Relaxed structures: P-6m2 MoP(10-10) on Fm-3m TaN(100)

5 cells of MoP(10-10) on 5 of TaN(100), with [2-42-3] along [01-3]; the film is strained by −2.4% and −3.9% in the plane and +2.1% along its normal. The learned potential PET-MAD placed the film on the substrate, for up to three pairs of terminations. DFT then relaxed up to 6 Å on each side of the interface, with the rest of the substrate held and the rest of the film rigid, and the same atoms of each slab alone.

The interface (25 Mo, 30 N, 25 P and 30 Ta atoms), relaxed in r2SCAN+rVV10:
110
Lattice="3.1032 6.2063 0 -6.2063 3.1032 0 0 0 40.32" pbc="T T F"
N -3.381 3.003 7.07
N -0.277 3.003 7.07
N -3.381 6.106 7.07
N -0.277 6.106 7.07
N 2.826 6.106 7.07
Ta -1.831 1.448 7.431
Ta -4.934 4.551 7.431
Ta -1.831 4.551 7.431
Ta 1.272 4.551 7.431
Ta -1.831 7.654 7.431
Ta -3.341 3.025 9.356
Ta -0.238 3.025 9.356
Ta -3.341 6.128 9.356
Ta -0.238 6.128 9.356
Ta 2.865 6.128 9.356
N -1.789 1.476 9.607
N -4.892 4.58 9.607
N -1.789 4.58 9.607
N 1.314 4.58 9.607
N -1.789 7.683 9.607
N -3.404 3.011 11.611
N -0.301 3.011 11.611
N -3.404 6.114 11.611
N -0.301 6.114 11.611
N 2.802 6.114 11.611
Ta -1.844 1.462 11.822
Ta -4.947 4.565 11.822
Ta -1.844 4.565 11.822
Ta 1.259 4.565 11.822
Ta -1.844 7.668 11.822
Ta -6.147 3.141 13.821
Ta -3.061 3.146 13.822
Ta 0.066 3.13 13.801
Ta -3.035 6.23 13.806
Ta 0.072 6.231 13.781
N -1.524 1.579 14.13
N -1.511 4.676 14.129
N 1.594 4.675 14.146
N -1.516 7.787 14.109
N -4.615 4.677 14.164
N -0.057 6.206 16.009
N -0.005 0.004 16.106
N -3.111 3.096 16.125
N -0.07 3.078 16.082
N -3.118 6.218 16.114
Ta -1.599 1.478 16.318
Ta -1.565 4.614 16.342
Ta 1.435 4.674 16.347
Ta -1.56 7.684 16.326
Ta -4.695 4.725 16.413
N -1.616 1.632 18.408
Ta 0.087 2.996 18.402
N -1.594 4.587 18.435
N 1.784 4.788 18.42
Ta 0.112 6.163 18.381
N -1.522 7.729 18.394
N -4.588 4.387 18.478
Ta -3.191 6.162 18.483
Ta -3.041 3.13 19.221
Ta -2.923 9.205 19.236
P 0.493 5.925 20.904
P -3.739 6.475 20.941
P -0.085 1.604 21.06
P -1.361 8.396 21.123
P -1.918 4.025 21.169
Mo -2.297 1.869 22.147
Mo 0.288 3.741 22.099
Mo 2.665 5.57 22.087
Mo -4.101 4.342 22.171
Mo -1.627 6.211 22.176
P 1.146 2.489 23.987
P -3.199 3.096 24.014
P -0.697 4.945 23.989
P 1.767 6.806 23.967
P -2.586 7.443 23.988
Mo -1.026 2.775 24.973
Mo -5.374 3.408 24.974
Mo 1.459 4.648 24.984
Mo -2.882 5.271 24.982
Mo -0.406 7.124 24.976
P -0.094 1.543 26.852
P -1.956 4.025 26.852
P 0.527 5.887 26.852
P -3.818 6.508 26.852
P -1.335 8.37 26.852
Mo -2.268 1.855 27.831
Mo 0.215 3.717 27.831
Mo -4.13 4.337 27.831
Mo 2.697 5.579 27.831
Mo -1.647 6.199 27.831
P 1.145 2.476 29.704
P -3.199 3.097 29.704
P -0.717 4.958 29.704
P 1.766 6.82 29.704
P -2.578 7.441 29.704
Mo -1.028 2.787 30.68
Mo -5.372 3.407 30.68
Mo 1.454 4.649 30.68
Mo -2.89 5.269 30.68
Mo -0.407 7.131 30.68
P -0.098 1.545 32.583
P -1.96 4.027 32.583
P 0.523 5.889 32.583
P -3.822 6.51 32.583
P -1.339 8.371 32.583
Mo -2.271 1.856 33.376
Mo 0.212 3.718 33.376
Mo -4.133 4.338 33.376
Mo 2.694 5.58 33.376
Mo -1.65 6.2 33.376

The strained slab of P-6m2 MoP(10-10) alone (25 Mo and 25 P atoms), relaxed in r2SCAN+rVV10:
50
Lattice="3.1032 6.2063 0 -6.2063 3.1032 0 0 0 25.6" pbc="T T F"
P -0.367 1.515 6.573
P -2.229 3.998 6.573
P 0.253 5.86 6.573
P -4.091 6.48 6.573
P -1.608 8.342 6.573
Mo -2.539 1.825 7.704
Mo -0.057 3.687 7.704
Mo -4.401 4.308 7.704
Mo 2.425 5.549 7.704
Mo -1.919 6.17 7.704
P 0.874 2.446 9.528
P -3.471 3.066 9.528
P -0.988 4.928 9.528
P 1.494 6.79 9.528
P -2.85 7.411 9.528
Mo -1.299 2.756 10.511
Mo -5.643 3.377 10.511
Mo 1.184 4.618 10.511
Mo -3.16 5.239 10.511
Mo -0.678 7.1 10.511
P -0.367 1.515 12.385
P -2.229 3.997 12.385
P 0.254 5.859 12.385
P -4.091 6.48 12.385
P -1.608 8.342 12.385
Mo -2.541 1.827 13.364
Mo -0.058 3.689 13.364
Mo -4.403 4.309 13.364
Mo 2.424 5.55 13.364
Mo -1.92 6.171 13.364
P 0.872 2.448 15.237
P -3.472 3.068 15.237
P -0.99 4.93 15.237
P 1.493 6.792 15.237
P -2.852 7.413 15.237
Mo -1.301 2.759 16.213
Mo -5.646 3.379 16.213
Mo 1.181 4.62 16.213
Mo -3.163 5.241 16.213
Mo -0.681 7.103 16.213
P -0.371 1.516 18.116
P -2.233 3.999 18.116
P 0.249 5.861 18.116
P -4.095 6.481 18.116
P -1.612 8.343 18.116
Mo -2.544 1.828 18.909
Mo -0.062 3.69 18.909
Mo -4.406 4.31 18.909
Mo 2.421 5.551 18.909
Mo -1.923 6.172 18.909
